Relaxed structures from a DFT study of C on Ga's site at the Ga core of the 90° Shockley partial in GaAs (F-43m)

They can include metastable forms and reference structures, such as a clean host or a free molecule. Learned potentials proposed many of the starting structures, and made any amorphous part.

The defect in the dipole's cell (As288CGa287, net moment 1 μB), relaxed in r2SCAN:
576
Lattice="19.6274 -19.6999 0.0151 21.968 19.6999 -0.0305 0 0 16.0337" pbc="T T T"
As 20.424 -16.828 0.022
Ga 22.7 -15.986 0.038
As 15.674 -13.535 0.023
As 22.616 -13.537 0.015
Ga 17.993 -12.711 0.024
As 10.982 -10.255 0.034
As 17.966 -10.25 0.015
Ga 13.313 -9.415 0.005
Ga 20.284 -9.433 0.011
As 20.322 -6.976 0.006
Ga 22.641 -6.16 -0.001
Ga 29.486 -6.232 0.008
Ga 8.589 -6.094 0.016
Ga 15.703 -6.138 0
As 29.521 -3.791 -0.007
As 36.212 -3.764 0.008
As 22.761 -3.699 -0.006
As 8.492 -3.621 0.007
Ga 3.833 -2.853 0.023
Ga 18.188 -2.866 -0.005
As 3.543 -0.396 0.04
As 38.206 -0.432 -0.015
Ga 1.163 0.42 0.008
Ga 7.914 0.435 0.023
Ga 35.874 0.356 -0.013
As 35.437 2.816 0.018
As 7.617 2.895 0.034
As 21.136 2.869 -0.011
Ga 23.471 3.705 -0.014
Ga 37.742 3.703 0.007
As 30.601 6.102 0.029
As 16.703 6.185 -0.003
As 23.582 6.162 -0.006
Ga 19 6.996 -0.009
Ga 25.914 6.976 -0.002
Ga 32.941 6.951 0.014
As 19.023 9.443 -0.002
As 25.95 9.44 0
Ga 14.429 10.213 0.018
Ga 21.323 10.271 -0.008
Ga 28.275 10.264 0.011
As 21.289 12.727 -0.008
As 28.25 12.735 0.001
Ga 16.679 13.494 -0.003
Ga 23.593 13.554 -0.008
As 23.494 16.011 -0.016
Ga 18.841 16.808 -0.007
Ga 30.593 3.612 0.074
As 14.401 12.65 0.058
Ga 31.808 -3.012 0.162
Ga 13.887 0.604 0.246
As 32.29 -0.659 0.567
Ga 11.623 0.621 1.215
As 12.23 -3.555 1.84
Ga 12.173 -6.041 1.94
As 28.748 -0.481 1.943
As 34.686 -0.524 1.914
Ga 24.32 0.42 1.924
As 10.957 2.928 1.872
Ga 8.704 7.01 1.944
As 16.98 -16.823 2.028
Ga 19.277 -15.99 2.032
As 19.17 -13.536 2.022
As 26.045 -13.504 2
Ga 14.467 -12.747 2.029
Ga 21.471 -12.712 2.02
As 14.465 -10.261 2.017
As 21.437 -10.26 2.011
As 28.31 -10.261 1.983
Ga 23.744 -9.451 2.002
Ga 30.62 -9.504 1.994
Ga 9.813 -9.377 2.033
Ga 16.799 -9.432 2.02
As 30.613 -7.08 1.997
As 16.839 -6.963 2.02
As 23.768 -6.997 2
As 9.822 -6.877 2.019
Ga 19.176 -6.151 2.012
Ga 26.07 -6.184 1.993
As 5.029 -3.668 2.039
As 19.302 -3.691 2.012
As 26.156 -3.728 1.991
Ga 21.642 -2.864 1.997
Ga 28.46 -2.94 1.995
Ga 35.111 -2.922 2.024
Ga 14.676 -2.808 1.971
As 15.196 -0.4 2.047
As 21.96 -0.414 1.976
Ga 17.487 0.414 2.021
Ga 39.312 0.423 1.985
As 4.223 2.874 2.018
As 17.705 2.871 1.992
As 24.634 2.869 1.98
Ga 34.168 3.552 2.03
Ga 20.012 3.7 1.994
Ga 27.011 3.663 1.989
Ga 6.467 3.764 2.005
Ga 13.202 3.818 1.958
As 27.088 6.137 1.997
As 34.101 6.065 2.011
As 13.268 6.235 1.993
As 20.124 6.156 1.996
Ga 29.438 6.943 2.038
Ga 15.573 6.99 2.003
Ga 22.434 6.988 1.997
As 15.582 9.425 2.017
As 22.472 9.447 1.999
As 29.462 9.436 2.016
Ga 17.872 10.252 2.003
Ga 24.787 10.273 2.002
As 17.835 12.699 2.003
As 24.763 12.735 2.001
Ga 20.122 13.533 1.998
Ga 27.079 13.57 2.01
As 20.018 15.984 1.99
Ga 22.299 16.821 1.989
As 22.018 19.281 1.981
Ga 32.892 -6.263 2.099
Ga 7.343 -2.788 2.074
Ga 4.658 0.432 2.078
As 31.714 2.749 2.118
As 32.864 -3.835 2.185
As 7.03 -0.334 2.181
Ga 31.021 0.361 2.359
As 11.723 -0.353 3.577
Ga 11.181 -2.741 3.904
Ga 27.628 0.396 3.903
Ga 35.844 0.402 3.892
As 14.278 2.871 3.943
Ga 9.851 3.796 3.913
As 9.849 6.227 3.935
As 20.434 -16.826 4.037
Ga 22.718 -15.991 4.041
As 15.685 -13.538 4.027
As 22.617 -13.542 4.025
Ga 18.002 -12.714 4.025
Ga 24.905 -12.72 4.02
As 17.974 -10.256 4.019
As 24.868 -10.278 4.012
As 10.975 -10.25 4.033
Ga 27.163 -9.478 3.992
Ga 13.3 -9.383 4.008
Ga 20.291 -9.438 4.016
As 20.326 -6.982 4.011
As 27.161 -7.047 3.998
As 13.319 -6.891 3.981
Ga 29.471 -6.33 3.998
Ga 22.644 -6.168 4.007
Ga 15.677 -6.107 4.019
Ga 8.67 -5.99 4.037
As 29.467 -3.918 3.982
As 22.756 -3.709 4
As 36.25 -3.749 4.022
As 15.772 -3.641 4.022
As 8.694 -3.479 4.047
Ga 3.793 -2.878 4.035
Ga 25.07 -2.883 3.993
Ga 18.155 -2.848 4.011
As 3.472 -0.42 4.04
As 25.327 -0.428 3.973
As 38.213 -0.422 3.988
Ga 1.15 0.422 4.018
Ga 14.024 0.401 4.02
Ga 20.86 0.42 4.013
As 28.146 2.822 4.017
As 35.441 2.846 4.022
As 21.147 2.872 3.994
As 7.566 2.992 4.013
Ga 16.575 3.688 3.991
Ga 23.483 3.702 3.987
Ga 37.757 3.702 3.999
As 16.68 6.142 4.003
As 23.593 6.165 3.996
Ga 32.938 6.949 4.014
Ga 12.139 7.019 3.995
Ga 18.98 6.967 4
Ga 25.926 6.987 3.997
As 12.134 9.444 4.001
As 19.012 9.42 4.002
As 25.97 9.46 4.002
Ga 14.442 10.211 4.027
Ga 21.31 10.255 4.004
Ga 28.3 10.303 4.013
As 21.276 12.71 4.004
As 28.307 12.79 4.007
Ga 16.696 13.505 4.015
Ga 23.576 13.535 4.004
As 23.466 15.989 4
Ga 18.877 16.822 4
As 18.51 -0.405 4.064
Ga 30.579 3.594 4.112
As 30.596 6.091 4.068
As 14.427 12.639 4.059
Ga 31.685 -3.039 4.195
Ga 8.053 0.605 4.322
As 31.176 -0.636 4.706
Ga 10.304 0.601 5.299
As 28.87 -0.622 5.743
As 34.836 -0.464 5.924
As 10.941 2.919 5.892
As 16.97 -16.823 6.042
Ga 19.272 -15.993 6.042
As 19.166 -13.537 6.035
As 26.049 -13.509 6.037
Ga 14.507 -12.7 6.025
Ga 21.47 -12.718 6.031
As 21.434 -10.265 6.024
As 28.313 -10.26 5.995
As 14.483 -10.23 6.009
Ga 23.742 -9.461 6.024
Ga 30.615 -9.478 6.02
Ga 9.813 -9.381 6.039
Ga 16.814 -9.42 6.018
As 16.851 -6.96 6.009
As 23.762 -7.008 6.017
As 30.611 -7.05 6.025
As 9.822 -6.881 6.044
Ga 26.065 -6.206 6.005
Ga 19.184 -6.149 6.012
Ga 12.172 -6.047 6.006
As 26.135 -3.759 6.002
As 5.011 -3.692 6.032
As 19.308 -3.694 6.005
As 12.227 -3.559 5.994
Ga 28.437 -3.024 5.968
Ga 21.646 -2.868 6.003
Ga 35.097 -2.928 6.012
Ga 7.312 -2.799 6.047
Ga 14.637 -2.781 6.049
As 21.96 -0.418 6.016
Ga 24.28 0.436 5.993
Ga 39.337 0.426 5.989
As 4.228 2.878 6.031
As 17.69 2.867 6.001
As 24.612 2.881 6.002
Ga 13.231 3.717 5.958
Ga 20.009 3.69 5.996
Ga 26.975 3.697 5.992
Ga 34.248 3.689 6.038
Ga 6.488 3.756 6.035
As 13.26 6.164 5.982
As 20.121 6.15 6.004
As 27.075 6.161 6.01
As 34.154 6.155 6.017
Ga 8.711 7.004 5.954
Ga 15.557 6.967 6.008
Ga 22.434 6.979 6
Ga 29.422 6.971 6.043
As 15.578 9.408 6.027
As 22.47 9.438 6.007
As 29.456 9.454 6.025
Ga 17.873 10.232 6.008
Ga 24.786 10.26 6.007
As 17.846 12.677 6.008
As 24.757 12.721 6.007
Ga 20.127 13.532 6.011
Ga 27.07 13.553 6.006
As 20.028 15.987 6.008
Ga 22.311 16.828 6.013
As 22.057 19.291 6.022
Ga 32.908 -6.276 6.076
As 32.879 -3.845 6.139
Ga 4.49 0.419 6.086
Ga 17.31 0.423 6.057
As 31.919 2.816 6.133
As 6.769 -0.391 6.207
As 14.914 -0.33 6.17
Ga 32.588 0.428 6.399
As 10.209 -0.403 7.604
Ga 10.83 -2.785 7.914
As 25.49 -0.423 7.925
Ga 27.887 0.412 7.867
Ga 35.935 0.382 7.906
Ga 9.88 3.789 7.907
Ga 22.715 -15.988 8.038
As 15.677 -13.529 8.036
As 22.624 -13.537 8.039
Ga 17.996 -12.706 8.035
As 24.89 -10.273 8.033
As 10.98 -10.25 8.041
As 17.967 -10.246 8.028
Ga 13.313 -9.414 8.018
Ga 20.286 -9.43 8.025
Ga 27.185 -9.448 8.003
As 20.323 -6.973 8.021
As 27.205 -7 8.01
As 13.353 -6.939 7.989
Ga 22.643 -6.157 8.016
Ga 29.511 -6.207 8.025
Ga 15.701 -6.137 8.017
As 36.234 -3.789 8.007
As 15.826 -3.679 8.007
As 22.762 -3.697 8.01
As 29.568 -3.749 8.013
Ga 18.183 -2.864 8.013
Ga 25.082 -2.866 7.997
As 18.493 -0.417 8.022
As 38.241 -0.434 7.989
Ga 20.825 0.422 8.002
As 35.447 2.824 8.032
As 7.643 2.886 8.016
As 21.131 2.871 8.008
As 28.184 2.854 7.97
As 14.361 3 7.994
Ga 23.466 3.708 8.005
Ga 37.755 3.711 8.02
Ga 16.642 3.757 8.006
As 30.601 6.104 8.041
As 9.845 6.214 7.952
As 16.71 6.191 8.014
As 23.58 6.165 8.011
Ga 12.144 6.988 7.981
Ga 19.005 6.998 8.011
Ga 25.912 6.978 8.017
Ga 32.938 6.958 8.02
As 12.137 9.414 7.994
As 19.026 9.445 8.018
As 25.95 9.443 8.018
Ga 14.434 10.211 8.032
Ga 21.326 10.27 8.013
Ga 28.275 10.268 8.032
As 21.293 12.725 8.017
As 28.253 12.739 8.02
Ga 16.694 13.472 8.007
Ga 23.597 13.553 8.016
As 23.501 16.01 8.019
Ga 18.857 16.801 8.008
As 20.434 -16.823 8.053
Ga 24.922 -12.727 8.051
Ga 8.594 -6.091 8.059
As 8.507 -3.619 8.08
Ga 3.838 -2.848 8.055
Ga 1.169 0.426 8.097
Ga 30.594 3.613 8.082
As 14.409 12.647 8.071
Ga 31.883 -3.018 8.202
As 3.531 -0.394 8.165
Ga 7.983 0.437 8.196
Ga 13.899 0.618 8.261
As 32.442 -0.627 8.697
Ga 11.649 0.614 9.249
As 34.716 -0.614 9.782
As 12.251 -3.573 9.868
As 28.773 -0.477 9.932
Ga 24.318 0.424 9.939
As 10.978 2.925 9.878
As 16.977 -16.816 10.047
Ga 19.276 -15.979 10.048
As 19.163 -13.528 10.038
Ga 14.467 -12.745 10.041
Ga 21.465 -12.706 10.032
As 14.464 -10.261 10.03
As 21.436 -10.255 10.026
As 28.304 -10.276 10.003
Ga 30.615 -9.521 10.012
Ga 16.798 -9.432 10.034
Ga 23.744 -9.444 10.025
As 30.606 -7.094 10.016
As 16.839 -6.964 10.034
As 23.771 -6.991 10.018
As 9.838 -6.901 10.038
Ga 19.175 -6.151 10.026
Ga 26.075 -6.179 10.009
Ga 12.186 -6.056 9.966
As 19.301 -3.691 10.027
As 26.165 -3.722 10.002
Ga 35.108 -3.033 10.027
Ga 21.639 -2.861 10.01
Ga 28.471 -2.936 10.009
Ga 14.685 -2.813 9.994
As 21.959 -0.412 9.993
Ga 39.267 0.43 10.014
As 4.218 2.884 10.044
As 17.702 2.869 10.017
As 24.632 2.872 9.996
Ga 6.506 3.638 10.03
Ga 34.152 3.567 10.03
Ga 20.011 3.701 10.017
Ga 27.01 3.664 10.005
Ga 13.215 3.827 9.966
As 27.088 6.138 10.013
As 34.098 6.073 10.018
As 13.268 6.239 10.007
As 20.125 6.159 10.017
Ga 8.699 6.994 9.957
Ga 15.575 6.988 10.019
Ga 22.438 6.994 10.017
As 15.581 9.421 10.034
As 29.464 9.435 10.033
As 22.481 9.455 10.02
Ga 17.872 10.247 10.024
Ga 24.799 10.288 10.021
As 17.833 12.693 10.027
As 24.786 12.757 10.023
Ga 20.12 13.527 10.02
Ga 27.109 13.607 10.029
As 20.01 15.98 10.016
Ga 22.289 16.82 10.013
As 21.959 19.275 10.02
As 26.069 -13.592 10.052
Ga 9.82 -9.395 10.05
Ga 32.892 -6.309 10.118
As 5.076 -3.608 10.071
As 15.149 -0.396 10.101
Ga 17.455 0.413 10.061
As 31.703 2.767 10.136
Ga 29.436 6.944 10.052
As 32.857 -3.881 10.228
Ga 7.415 -2.73 10.188
Ga 4.697 0.466 10.186
Ga 31.027 0.382 10.41
As 7.19 -0.192 10.537
As 11.592 -0.342 11.586
Ga 11.202 -2.756 11.923
Ga 27.646 0.392 11.907
Ga 9.859 3.734 11.915
As 9.814 6.172 11.948
As 15.67 -13.543 12.042
As 22.608 -13.525 12.039
Ga 17.99 -12.717 12.041
Ga 24.91 -12.74 12.03
As 17.967 -10.258 12.035
As 24.868 -10.293 12.025
Ga 27.159 -9.485 12.009
Ga 13.304 -9.392 12.029
Ga 20.285 -9.44 12.03
As 27.157 -7.053 12.013
As 20.324 -6.983 12.025
As 13.328 -6.901 12.004
Ga 29.467 -6.34 12.017
Ga 22.64 -6.161 12.019
Ga 15.684 -6.112 12.038
As 29.457 -3.927 11.998
As 22.756 -3.705 12.011
As 15.779 -3.646 12.043
Ga 18.16 -2.851 12.03
Ga 25.07 -2.881 12.002
As 3.414 -0.42 12.05
As 25.34 -0.426 11.978
As 38.076 -0.431 11.96
Ga 1.099 0.432 12.031
Ga 20.862 0.42 12.031
Ga 35.683 0.404 11.95
As 28.147 2.821 12.031
As 14.262 2.873 11.96
As 21.149 2.872 12.014
As 35.409 2.852 12.024
Ga 16.57 3.684 12.015
Ga 23.485 3.703 12.006
Ga 37.744 3.696 12.011
As 16.673 6.138 12.023
As 23.596 6.166 12.014
Ga 32.94 6.941 12.032
Ga 12.116 6.976 12.013
Ga 18.977 6.966 12.021
Ga 25.928 6.988 12.016
As 12.116 9.408 12.019
As 19.01 9.419 12.024
As 25.973 9.461 12.02
Ga 14.428 10.179 12.046
Ga 21.311 10.256 12.024
Ga 28.303 10.3 12.031
As 21.278 12.712 12.024
As 28.314 12.791 12.025
Ga 16.681 13.485 12.038
Ga 23.58 13.54 12.021
As 23.465 15.993 12.018
Ga 18.844 16.816 12.012
As 20.428 -16.815 12.052
Ga 22.706 -15.965 12.052
As 10.981 -10.263 12.051
Ga 8.687 -6.047 12.058
As 36.224 -3.764 12.062
As 8.758 -3.54 12.073
Ga 3.79 -2.866 12.052
As 18.509 -0.407 12.085
Ga 13.933 0.419 12.065
As 7.614 2.709 12.092
Ga 30.569 3.611 12.133
As 30.593 6.099 12.082
As 14.416 12.608 12.085
Ga 31.671 -3.051 12.226
C 7.955 0.686 12.356
As 31.145 -0.644 12.701
Ga 9.994 0.595 13.156
As 28.855 -0.636 13.76
As 6.882 -0.218 13.853
As 10.874 2.845 13.908
As 26.059 -13.564 14.023
As 19.151 -13.539 14.05
Ga 14.502 -12.706 14.048
Ga 21.455 -12.717 14.048
As 21.425 -10.265 14.039
As 28.305 -10.278 14.008
As 14.483 -10.236 14.031
Ga 23.732 -9.457 14.027
Ga 30.607 -9.495 14.036
Ga 16.813 -9.425 14.038
As 30.599 -7.069 14.044
As 16.854 -6.965 14.029
As 23.753 -7.006 14.025
Ga 19.187 -6.153 14.03
Ga 26.056 -6.212 14.019
Ga 12.18 -6.053 14.024
As 26.118 -3.765 14.013
As 19.314 -3.698 14.022
As 5.048 -3.637 14.038
As 12.234 -3.561 14.015
Ga 28.419 -3.04 13.985
Ga 21.651 -2.869 14.019
Ga 7.367 -2.738 13.973
As 34.752 -0.464 14
As 21.976 -0.421 14.025
Ga 24.298 0.432 14.004
Ga 39.234 0.417 13.986
Ga 4.509 0.476 14.004
As 4.205 2.91 14.041
As 17.686 2.865 14.021
As 24.617 2.879 14.017
Ga 13.192 3.669 13.976
Ga 20.009 3.69 14.015
Ga 26.978 3.692 14.011
As 13.231 6.127 14.005
As 34.15 6.148 14.038
As 20.123 6.151 14.021
As 27.078 6.157 14.027
Ga 15.536 6.944 14.027
Ga 8.706 6.986 13.971
Ga 22.438 6.983 14.018
As 15.564 9.389 14.049
As 22.479 9.446 14.023
As 29.458 9.45 14.042
Ga 17.859 10.226 14.027
Ga 24.797 10.275 14.024
As 17.831 12.675 14.034
As 24.777 12.743 14.021
Ga 20.114 13.533 14.024
Ga 27.097 13.586 14.023
As 20.007 15.99 14.02
Ga 22.289 16.829 14.019
As 21.973 19.288 14.005
As 16.95 -16.825 14.051
Ga 19.257 -15.993 14.054
Ga 9.821 -9.402 14.06
As 9.837 -6.909 14.064
Ga 32.894 -6.291 14.095
Ga 35.06 -2.923 14.05
Ga 14.642 -2.784 14.066
Ga 17.301 0.422 14.07
As 31.896 2.829 14.143
Ga 6.495 3.685 14.069
Ga 34.229 3.681 14.067
Ga 29.423 6.969 14.064
As 32.852 -3.865 14.165
As 14.894 -0.331 14.182
Ga 32.47 0.43 14.427
As 10.155 -0.381 15.535
Ga 10.807 -2.766 15.908
As 25.495 -0.427 15.944
Ga 27.894 0.406 15.896
Ga 9.858 3.779 15.926
Ga 24.91 -12.72 16.025
As 24.878 -10.272 16.024
Ga 27.175 -9.46 16.014
As 27.185 -7.018 16.024
As 13.354 -6.939 16.01
As 15.829 -3.681 16.024
Ga 25.081 -2.87 16.017
As 18.512 -0.421 16.02
Ga 20.841 0.419 16.007
As 28.186 2.849 15.991
As 14.342 2.989 16.013
Ga 16.627 3.752 16.021
As 9.838 6.207 15.972
Ga 12.137 6.98 16.004
As 12.134 9.408 16.012
